Relaxed point defects in InAlSSe (C2/c)

Each is one defect in a periodic cell, named by the atoms that it adds and removes. Nearby atoms may have rearranged, and its site needn't be the most stable one. Unless it was free, the lattice is the bulk crystal's, which may come from another functional.

In in place of one Se atom (Al16In17S16Se15, charge +2, atomic moments summing to 0.4 μB), loosely relaxed in r2SCAN:
64
Lattice="0 -10.5284 0 -10.6158 0 0.1392 2.1734 0 -15.7272" pbc="T T T"
Se 1.522 -7.249 -14.596
Se -3.805 -1.971 -14.552
Se -1.016 -4.389 -14.518
Se -6.302 -9.689 -14.4
In -0.563 -9.492 -13.951
In 1.13 -2.21 -13.99
In -5.947 -4.181 -13.931
In -4.163 -7.471 -13.838
Al 0.27 -5.834 -13.129
Al -2.44 -3.181 -13.025
Al -4.999 -0.604 -13.023
Al -7.715 -8.466 -12.914
S -1.047 -7.171 -11.876
S 1.553 -4.505 -11.843
S -3.73 -9.802 -11.699
S -3.696 -4.552 -11.718
S -1.066 -1.955 -11.693
S -6.339 -1.917 -11.742
S -8.957 -9.803 -11.593
S -6.357 -7.257 -11.587
Al 0.342 -8.395 -10.625
Al -7.693 -5.826 -10.566
Al -5 -3.207 -10.455
Al -2.327 -0.543 -10.466
In -1.494 -4.148 -9.762
In -6.072 -10.009 -9.717
In -8.685 -2.134 -9.656
In -3.21 -7.357 -9.609
Se -1.034 -9.574 -9.05
Se -6.499 -4.456 -9.005
Se -3.619 -1.925 -8.949
In -9.482 -6.177 -7.838
Se 0.471 -3.418 -6.756
Se -4.911 -8.546 -6.706
Se -2.039 -6.126 -6.617
Se -7.317 -0.907 -6.576
In -1.819 -1.08 -5.994
In -6.945 -6.509 -5.855
In -5.169 -3.083 -5.939
In 0.211 -8.458 -5.673
Al -6.067 -9.977 -5.156
Al -3.487 -7.375 -5.188
Al -0.796 -4.715 -5.151
Al -8.74 -2.139 -5.12
S -4.815 -6.005 -3.95
S -2.085 -3.303 -3.98
S -7.384 -8.608 -3.916
S -2.114 -8.572 -3.859
S 0.513 -6.021 -3.883
S -10.051 -0.761 -3.888
S -4.706 -0.737 -3.924
S -7.412 -3.378 -3.796
Al -0.695 -2.082 -2.677
Al -3.419 -9.954 -2.628
Al -6.014 -7.374 -2.586
Al -8.736 -4.703 -2.536
In -2.507 -6.33 -1.772
In -4.298 -3.033 -1.798
In -7.782 -1.087 -1.762
In -9.578 -8.316 -1.514
Se -2.123 -0.847 -1.222
Se -4.622 -8.579 -1.083
Se -7.44 -6.135 -1.125
Se -9.922 -3.283 -1.015

In in place of one Se atom (Al16In17S16Se15, charge -2, atomic moments summing to 0.5 μB), relaxed in r2SCAN:
64
Lattice="0 -10.5284 0 -10.6158 0 0.1392 2.1734 0 -15.7272" pbc="T T T"
In -6.797 -10.216 -14.728
In -4.597 -8.296 -14.609
Se 1.423 -7.28 -14.421
In 0.771 -10.425 -14.329
Se -1.183 -4.641 -14.344
Se -3.616 -2.094 -14.348
In -4.195 -5.3 -14.022
In -1.886 -9.121 -13.604
Al -7.651 -8.44 -12.86
Al 0.234 -5.892 -12.919
Al -5.04 -0.778 -12.95
Al -2.184 -3.146 -12.801
S 1.593 -4.603 -11.701
S -3.672 -10 -11.586
S -1.018 -7.28 -11.622
S -6.275 -7.175 -11.602
S -6.246 -2.069 -11.566
S -0.845 -1.895 -11.545
S -8.84 -9.809 -11.426
S -3.411 -4.54 -11.448
Al 0.397 -8.516 -10.36
Al -7.655 -5.899 -10.36
Al -4.874 -3.26 -10.29
Al -2.284 -0.701 -10.302
In -8.537 -2.204 -9.789
In -6.603 -9.448 -9.565
In -3.392 -7.551 -9.649
In -1.068 -4.269 -9.536
Se -1.098 -9.688 -8.926
Se -6.34 -4.519 -8.905
Se -8.829 -7.259 -8.768
Se -3.448 -2.091 -8.755
Se 0.357 -3.072 -6.798
Se -4.873 -8.503 -6.723
Se -2.029 -6.074 -6.719
Se -7.375 -0.777 -6.593
In -5.192 -3.05 -6.083
In -7.068 -6.319 -5.999
In -1.788 -0.955 -5.991
In 0.218 -8.317 -5.933
Al -0.811 -4.547 -5.34
Al -6.103 -9.872 -5.192
Al -3.489 -7.258 -5.243
Al -8.803 -1.972 -5.108
S 0.468 -5.919 -4.105
S -7.463 -3.446 -4.068
S -4.695 -0.673 -4.054
S -2.117 -8.523 -3.967
S -4.765 -5.892 -4.008
S -2.111 -3.285 -4.026
S -7.415 -8.574 -3.929
S -9.958 -0.687 -3.657
Al -5.989 -7.297 -2.756
Al -3.434 -9.883 -2.739
Al -8.795 -4.64 -2.721
Al -0.741 -2.092 -2.695
In -1.747 -6.319 -1.982
In -5.265 -2.696 -1.997
Se -7.433 -6.018 -1.333
In -7.932 -1.186 -1.338
Se -2.245 -0.842 -1.331
Se -4.646 -8.504 -1.231
In -9.721 -8.107 -1.115
Se -9.984 -3.376 -1.08

In in place of one Al atom (Al15In17S16Se16, charge -2), loosely relaxed in r2SCAN:
64
Lattice="0 -10.5284 0 -10.6158 0 0.1392 2.1734 0 -15.7272" pbc="T T T"
Se 1.51 -7.197 -14.537
Se -1.116 -4.434 -14.489
Se -3.679 -1.843 -14.509
Se -6.287 -9.714 -14.444
In 0.841 -1.871 -13.889
In -3.914 -7.684 -13.812
In -0.629 -9.232 -13.688
In -6.245 -4.49 -13.65
Al 0.396 -5.639 -13.071
Al -2.474 -3.188 -12.985
Al -4.996 -0.578 -13.008
Al -7.573 -8.352 -12.939
S -8.819 -4.049 -12.221
S -6.03 -7.071 -11.971
S -3.714 -9.802 -11.677
S -6.271 -1.894 -11.717
S -0.789 -6.892 -11.564
S -3.671 -4.511 -11.603
S -1.083 -1.984 -11.635
S -8.848 -9.623 -11.539
In -7.947 -5.998 -10.471
Al -2.358 -0.561 -10.453
Al -4.958 -3.123 -10.37
Al 0.61 -8.207 -10.331
In -3.383 -7.462 -9.813
In -8.58 -2.265 -9.832
In -1.461 -4.158 -9.579
In -6.721 -9.722 -9.376
Se -1.103 -9.536 -9.18
Se -6.472 -4.253 -8.931
Se -3.546 -1.902 -8.864
Se -8.737 -7.835 -8.158
Se -4.882 -8.554 -6.663
Se 0.405 -3.271 -6.705
Se -2.007 -6.178 -6.623
Se -7.389 -0.883 -6.519
In -0.002 -8.798 -6.379
In -5.342 -3.193 -6.171
In -7.082 -6.31 -6.028
In -1.765 -1.032 -5.898
Al -3.47 -7.354 -5.155
Al -0.752 -4.734 -5.204
Al -6.087 -9.957 -5.143
Al -8.823 -2.095 -5.035
S -7.402 -8.581 -3.94
S -9.977 -6.011 -3.854
S -2.072 -3.413 -3.926
S -4.751 -0.763 -3.941
S -2.147 -8.606 -3.829
S -4.703 -5.996 -3.836
S -7.433 -3.314 -3.751
S -10.072 -0.756 -3.72
Al -3.479 -9.968 -2.664
Al -6.031 -7.36 -2.622
Al -0.729 -2.152 -2.627
Al -8.738 -4.692 -2.534
In -9.672 -8.252 -1.891
In -2.524 -6.439 -1.774
In -4.357 -3.02 -1.843
In -7.807 -1.155 -1.603
Se -2.203 -0.88 -1.252
Se -4.693 -8.628 -1.113
Se -7.454 -6.148 -1.141
Se -9.956 -3.344 -0.964

In in place of one Al atom (Al15In17S16Se16, charge -1, atomic moments summing to 0.5 μB), relaxed in r2SCAN:
64
Lattice="0 -10.5284 0 -10.6158 0 0.1392 2.1734 0 -15.7272" pbc="T T T"
Se 1.487 -7.228 -14.576
Se -6.296 -9.715 -14.451
Se -1.101 -4.456 -14.48
Se -3.763 -1.933 -14.522
In 0.922 -2.016 -13.885
In -0.663 -9.364 -13.833
In -3.997 -7.645 -13.842
In -6.217 -4.423 -13.646
Al 0.347 -5.735 -13.076
Al -7.659 -8.418 -12.965
Al -2.49 -3.213 -12.992
Al -5.013 -0.599 -13.019
S -8.877 -4.241 -12.012
S -6.174 -7.185 -11.829
S -3.7 -9.81 -11.726
S -1.095 -1.987 -11.678
S -6.312 -1.895 -11.715
S -8.913 -9.736 -11.601
S -0.831 -7.02 -11.621
S -3.725 -4.529 -11.625
Al -2.376 -0.586 -10.479
Al 0.457 -8.414 -10.395
Al -4.972 -3.114 -10.375
In -7.797 -5.894 -10.347
In -3.3 -7.474 -9.77
In -8.621 -2.186 -9.703
In -6.604 -9.593 -9.595
In -1.475 -4.144 -9.596
Se -1.131 -9.642 -9.098
Se -6.443 -4.203 -8.856
Se -3.555 -1.91 -8.883
Se -8.795 -7.572 -8.476
Se -4.887 -8.548 -6.664
Se 0.422 -3.268 -6.725
Se -2.011 -6.156 -6.612
Se -7.363 -0.864 -6.531
In 0.082 -8.491 -6.254
In -5.228 -3.068 -6.025
In -7.026 -6.31 -5.92
In -1.698 -1.017 -5.94
Al -3.48 -7.354 -5.156
Al -0.747 -4.698 -5.202
Al -6.081 -9.945 -5.134
Al -8.797 -2.086 -5.06
S -7.385 -8.585 -3.899
S -2.127 -8.595 -3.851
S -2.07 -3.366 -3.947
S -4.747 -0.74 -3.907
S -10.002 -6.007 -3.847
S -4.724 -5.988 -3.848
S -7.425 -3.325 -3.768
S -10.055 -0.738 -3.753
Al -3.442 -9.953 -2.648
Al -6.015 -7.355 -2.59
Al -0.709 -2.128 -2.642
Al -8.736 -4.69 -2.54
In -9.656 -8.274 -1.849
In -2.483 -6.387 -1.792
In -4.339 -3.01 -1.815
In -7.809 -1.145 -1.635
Se -2.167 -0.866 -1.235
Se -4.641 -8.595 -1.091
Se -7.457 -6.136 -1.131
Se -9.953 -3.339 -0.976

In in place of one Al atom (Al15In17S16Se16, charge -3, atomic moments summing to 0.4 μB), loosely relaxed in r2SCAN:
64
Lattice="0 -10.5284 0 -10.6158 0 0.1392 2.1734 0 -15.7272" pbc="T T T"
Se 1.579 -7.123 -14.697
Se -3.628 -1.792 -14.666
Se -1.118 -4.434 -14.597
Se -6.262 -9.636 -14.53
In -3.916 -7.313 -13.801
In 1.175 -1.604 -13.767
In -0.624 -9.035 -13.716
In -6.174 -4.319 -13.71
Al 0.478 -5.549 -13.235
Al -4.911 -0.499 -13.154
Al -7.552 -8.273 -13.054
Al -2.41 -3.108 -13.106
S -8.724 -3.993 -12.349
S -6.119 -6.897 -12.059
S -3.59 -9.691 -11.921
S -6.182 -1.8 -11.863
S -1.014 -1.86 -11.808
S -0.682 -6.753 -11.697
S -3.585 -4.404 -11.687
S -8.835 -9.477 -11.627
Al -2.285 -0.437 -10.596
Al -4.859 -2.99 -10.472
Al 0.65 -8.067 -10.362
In -8.009 -5.793 -10.385
In -4.744 -8.08 -9.802
In -1.197 -4.16 -9.72
In -7.048 -10.302 -9.513
In -8.75 -2.415 -9.488
Se -1.111 -9.379 -9.32
Se -6.347 -4.106 -8.973
Se -3.478 -1.73 -8.998
Se -8.668 -8.021 -8.139
In -0.055 -9.002 -6.623
Se 0.398 -3.343 -6.591
Se -4.862 -8.696 -6.519
Se -1.995 -6.256 -6.538
Se -7.387 -0.956 -6.36
In -7.026 -6.452 -6.08
In -5.275 -3.189 -6.146
In -1.777 -1.068 -5.827
Al -3.439 -7.452 -5.073
Al -0.769 -4.816 -5.099
Al -6.097 -10.023 -4.986
Al -8.84 -2.176 -4.918
S -7.423 -8.585 -3.875
S -4.692 -6.053 -3.801
S -2.094 -3.496 -3.818
S 0.489 -0.816 -3.802
S -2.117 -8.698 -3.739
S -10 -6.075 -3.726
S -7.429 -3.38 -3.655
S -4.801 -0.821 -3.747
Al -6.016 -7.393 -2.563
Al -3.482 -10.004 -2.543
Al -0.756 -2.212 -2.543
Al -8.758 -4.729 -2.447
In -9.664 -8.333 -1.815
In -2.522 -6.432 -1.764
In -4.358 -3.123 -1.681
In -7.815 -1.155 -1.576
Se -2.223 -0.948 -1.151
Se -7.437 -6.174 -1.086
Se -4.704 -8.647 -1.016
Se -9.96 -3.368 -0.874
